Relaxed structures: P63/mmc Hf(0001) on Fddd SrN6(001)

4 cells of Hf(0001) on 1 of SrN6(001), with [2-1-10] along [100]; the film is strained by +4.9% and −4.1% in the plane and −0.8% along its normal. The learned potential PET-MAD placed the film on the substrate, for up to three pairs of terminations. DFT then relaxed up to 6 Å on each side of the interface, with the rest of the substrate held and the rest of the film rigid, and the same atoms of each slab alone.

The interface (Hf20N42Sr7), relaxed in r2SCAN+rVV10:
69
Lattice="6.1049 0 0 -3.0525 5.7837 0 0 0 46.08" pbc="T T F"
N 4.201 0.14 6.973
N -1.166 5.602 6.966
N -0.009 5.762 6.972
Sr 6.099 0.007 8.582
N -0.603 2.186 9.913
N -1.528 2.9 9.895
N 3.651 3.614 9.908
N 3.05 0.005 10.024
N 2.157 0.76 10.006
N 0.892 5.034 10.017
Sr 1.524 2.894 11.461
N 0 0 12.903
N 0.889 0.771 12.92
N 3.69 2.12 12.885
N -1.526 2.892 12.902
N -0.638 3.663 12.885
N 2.164 5.012 12.92
Sr 3.053 0 14.354
N 0 0 15.805
N 5.216 0.771 15.788
N 2.415 2.12 15.823
N 1.526 2.892 15.806
N 0.638 3.663 15.823
N -2.164 5.012 15.788
Sr -1.526 2.892 17.257
N 3.053 0 18.709
N 3.941 0.771 18.726
N 0.638 2.12 18.691
N 1.526 2.892 18.708
N 2.415 3.663 18.691
N -0.889 5.012 18.726
Sr 0 0 20.16
N 3.053 0 21.611
N 2.164 0.771 21.594
N -0.638 2.12 21.629
N -1.526 2.892 21.612
N 3.69 3.663 21.629
N 0.889 5.012 21.594
Sr 1.526 2.905 23.062
N 6.094 0.017 24.488
N 0.86 0.799 24.489
N 3.691 2.195 24.51
N -1.513 2.94 24.537
N -0.608 3.681 24.538
N 2.168 5.021 24.5
Sr 3.053 0.073 25.851
N 1.682 1.412 27.805
N -1.499 5.703 27.897
N 1.43 5.392 27.968
Hf -0.134 0.763 28.801
Hf 1.517 3.54 28.817
Hf -1.509 3.894 29.075
Hf 3.103 0.686 29.199
Hf 4.638 1.948 31.535
Hf 3.075 4.904 31.503
Hf 1.553 1.933 31.639
Hf 0.057 4.71 31.596
Hf 0.048 0.818 34.047
Hf 3.101 0.818 34.047
Hf -1.478 3.71 34.047
Hf 1.575 3.71 34.047
Hf 1.576 1.934 36.596
Hf 4.629 1.934 36.596
Hf 0.05 4.826 36.596
Hf 3.103 4.826 36.596
Hf 0.049 0.882 38.995
Hf 3.102 0.882 38.995
Hf -1.477 3.773 38.995
Hf 1.575 3.773 38.995

The strained slab of P63/mmc Hf(0001) alone (Hf20), relaxed in r2SCAN+rVV10:
20
Lattice="6.1049 0 0 -3.0525 5.7837 0 0 0 23.04" pbc="T T F"
Hf -0.217 1.363 6.616
Hf 2.836 1.365 6.614
Hf -1.744 4.256 6.614
Hf 1.309 4.256 6.616
Hf 1.305 2.448 8.974
Hf 4.358 2.449 8.974
Hf -0.221 5.341 8.973
Hf 2.832 5.34 8.974
Hf -0.22 1.328 11.519
Hf 2.832 1.328 11.519
Hf -1.747 4.22 11.519
Hf 1.306 4.22 11.519
Hf 1.307 2.444 14.068
Hf 4.36 2.444 14.068
Hf -0.219 5.336 14.068
Hf 2.834 5.336 14.068
Hf -0.22 1.391 16.467
Hf 2.833 1.391 16.467
Hf -1.746 4.283 16.467
Hf 1.307 4.283 16.467

The interface (Hf20N42Sr7), relaxed in r2SCAN+rVV10:
69
Lattice="6.1049 0 0 -3.0525 5.7837 0 0 0 46.08" pbc="T T F"
N 0.957 1.886 7.039
N 1.51 2.918 7.03
N 2.063 3.95 7.004
Sr -0.007 0.013 8.457
N 2.15 0.743 9.866
N -0.646 2.128 9.907
N 4.575 2.893 9.876
N 3.69 3.658 9.877
N 0.901 5.036 9.865
N -0.001 5.781 9.884
Sr 1.526 2.892 11.35
N 0 0 12.803
N 0.889 0.771 12.82
N 3.69 2.12 12.784
N -1.526 2.892 12.801
N -0.638 3.663 12.784
N 2.164 5.012 12.82
Sr 3.053 0 14.253
N 0 0 15.704
N 5.216 0.771 15.687
N 2.415 2.12 15.722
N 1.526 2.892 15.705
N 0.638 3.663 15.722
N -2.164 5.012 15.687
Sr -1.526 2.892 17.156
N 3.053 0 18.608
N 3.941 0.771 18.625
N 0.638 2.12 18.59
N 1.526 2.892 18.607
N 2.415 3.663 18.59
N -0.889 5.012 18.625
Sr 0 0 20.059
N 3.053 0 21.51
N 2.164 0.771 21.493
N -0.638 2.12 21.528
N -1.526 2.892 21.511
N 3.69 3.663 21.528
N 0.889 5.012 21.493
Sr 1.532 2.922 22.974
N -0.666 3.761 24.304
N 2.184 5.119 24.336
N 0.012 0.099 24.424
N -1.539 2.991 24.41
N 0.891 0.869 24.534
N 3.684 2.223 24.477
Sr 3.096 0.025 25.754
N 0.886 3.875 27.142
N -0.433 3.947 27.729
N 1.564 2.905 27.848
Hf -0.296 2.011 28.856
Hf -1.741 4.839 29.023
Hf 1.252 4.969 28.989
Hf 2.764 1.904 29.117
Hf 5.861 0.274 31.464
Hf 4.351 3.089 31.475
Hf 2.803 0.158 31.573
Hf 1.277 3.115 31.57
Hf -0.241 1.998 34.01
Hf 2.811 1.998 34.01
Hf -1.768 4.89 34.01
Hf 1.285 4.89 34.01
Hf 2.813 0.222 36.559
Hf 5.865 0.222 36.559
Hf 1.286 3.114 36.559
Hf 4.339 3.114 36.559
Hf -0.241 2.062 38.958
Hf 2.812 2.062 38.958
Hf -1.767 4.953 38.958
Hf 1.285 4.953 38.958
